Relaxed structures from a DFT study of Ag on Al's site in AlN (P63mc)

They can include metastable forms, forms that only their symmetry keeps from distorting, and reference structures, such as a clean host or a free molecule. Many lattices were held, and may come from another functional. Learned potentials proposed many of the starting structures, and made any amorphous part.

A supercell with the defect (1 Ag, 79 Al and 80 N atoms, charge -2), relaxed in r2SCAN:
160
Lattice="-12.4285 0 0 6.2142 -5.3817 9.9579 -1.5536 13.4542 0" pbc="T T T"
Al -12.422 1.807 0.002
Al -9.328 1.806 0.001
Al -9.315 7.156 0.002
Al -9.322 12.544 0
Al -3.106 12.546 -0.001
Al -6.214 12.565 0.008
Ag -12.427 12.565 0.127
N -7.762 -0.9 1.912
N -4.66 -0.892 1.908
N -1.56 -0.897 1.912
N -9.318 1.803 1.913
N -6.215 1.79 1.896
N -3.106 1.794 1.9
N -0.003 1.805 1.916
N -10.877 4.484 1.901
N -7.759 4.486 1.897
N -4.661 4.48 1.89
N -1.56 4.489 1.9
N -9.319 7.164 1.901
N -6.21 7.176 1.888
N -3.113 7.166 1.895
N -0.001 7.176 1.901
N -10.871 9.857 1.908
N -7.768 9.867 1.897
N -4.661 9.87 1.897
N -1.558 9.858 1.908
N -10.875 -0.897 2.364
Al -10.875 0.914 2.537
Al -7.776 0.891 2.49
Al -4.66 0.898 2.489
Al -1.545 0.892 2.492
Al -9.319 3.59 2.486
Al -6.213 3.581 2.48
Al -3.106 3.586 2.485
Al -0.004 3.591 2.492
Al -10.877 6.277 2.487
Al -7.761 6.278 2.484
Al -4.663 6.274 2.482
Al -1.555 6.281 2.485
Al -9.323 8.966 2.481
Al -6.213 8.972 2.479
Al -3.107 8.967 2.479
Al -0.001 8.979 2.491
Al -10.862 11.65 2.534
Al -7.768 11.663 2.489
Al -4.661 11.665 2.489
Al -1.567 11.651 2.534
N -9.267 -1.827 4.448
N -6.204 -1.792 4.387
N -3.117 -1.791 4.387
N -0.055 -1.827 4.448
N -7.767 0.898 4.397
N -4.66 0.898 4.392
N -1.554 0.899 4.399
N -9.318 3.601 4.385
N -6.212 3.58 4.372
N -3.105 3.587 4.382
N -0.007 3.604 4.397
N -7.762 6.278 4.376
N -4.663 6.272 4.375
N -1.554 6.279 4.381
N 1.551 6.278 4.383
N -9.318 8.959 4.374
N -6.213 8.969 4.374
N -3.112 8.959 4.373
N 0 8.967 4.396
N 1.553 0.962 4.451
Al 1.553 -0.898 4.857
Al -7.753 -0.9 4.998
Al -4.661 -0.901 4.985
Al -1.569 -0.899 4.998
Al -9.314 1.811 4.997
Al -6.215 1.793 4.981
Al -3.107 1.795 4.983
Al -0.007 1.811 4.998
Al -7.761 4.484 4.969
Al -4.664 4.479 4.969
Al -1.56 4.493 4.985
Al 1.556 4.489 4.984
Al -9.319 7.174 4.969
Al -6.213 7.177 4.981
Al -3.11 7.175 4.968
Al -0.001 7.174 4.982
Al -7.771 9.865 4.968
Al -4.657 9.866 4.968
Al -1.565 9.85 4.996
Al 1.564 9.85 4.996
N -6.231 -3.584 6.847
N -3.09 -3.583 6.847
N 1.553 -0.897 6.835
N -7.76 4.467 6.847
N -4.664 4.465 6.846
N -9.331 7.184 6.847
N -3.098 7.184 6.846
N 0.002 -3.601 6.891
N 3.106 -3.601 6.892
N -7.758 -0.891 6.892
N -4.66 -0.903 6.886
N -1.562 -0.89 6.893
N -6.21 1.789 6.879
N -3.11 1.793 6.88
N -0.01 1.806 6.895
N 3.117 1.801 6.891
N -1.56 4.489 6.885
N 1.558 4.488 6.884
N -6.213 7.176 6.863
N 0 7.17 6.877
Al 0.008 -1.792 7.44
Al 3.099 -1.791 7.441
Al 1.554 0.888 7.44
Al -6.214 -1.807 7.485
Al -3.107 -1.806 7.485
Al -7.764 0.899 7.476
Al -4.66 0.892 7.474
Al -1.557 0.899 7.477
Al -6.213 3.592 7.467
Al -3.118 3.592 7.482
Al -0.001 3.599 7.478
Al 3.118 3.596 7.484
Al -7.777 6.271 7.472
Al -4.65 6.27 7.472
Al -1.563 6.288 7.482
Al 1.563 6.287 7.481
Al -6.214 8.984 7.472
Al -3.116 8.962 7.471
Al 0 8.961 7.476
Al 3.115 8.962 7.471
N -4.661 -4.19 9.264
N -4.416 6.131 9.264
N 4.417 6.133 9.265
N -1.551 -4.482 9.37
N 1.554 -4.479 9.375
N 4.657 -4.48 9.371
N -6.244 -1.757 9.379
N -3.078 -1.756 9.379
N 0.006 -1.797 9.355
N 3.101 -1.791 9.356
N -4.662 0.891 9.372
N -1.541 0.898 9.372
N 1.547 0.883 9.353
N 4.655 0.903 9.374
N -3.088 3.541 9.375
N 3.086 3.548 9.377
N -6.214 3.576 9.365
N 0.002 3.594 9.372
N -1.52 6.288 9.376
N 1.52 6.291 9.375
Al -0.005 -3.59 9.949
Al 1.551 -0.903 9.944
Al 0.007 1.8 9.945
Al 3.112 -3.586 9.95
Al -4.662 -0.91 9.954
Al -1.536 -0.89 9.953
Al 4.647 -0.887 9.954
Al -6.214 1.795 9.957
Al 3.094 1.78 9.952
Al -4.648 4.481 9.955
Al -1.562 4.493 9.95
Al 1.561 4.498 9.951
Al 4.648 4.483 9.955
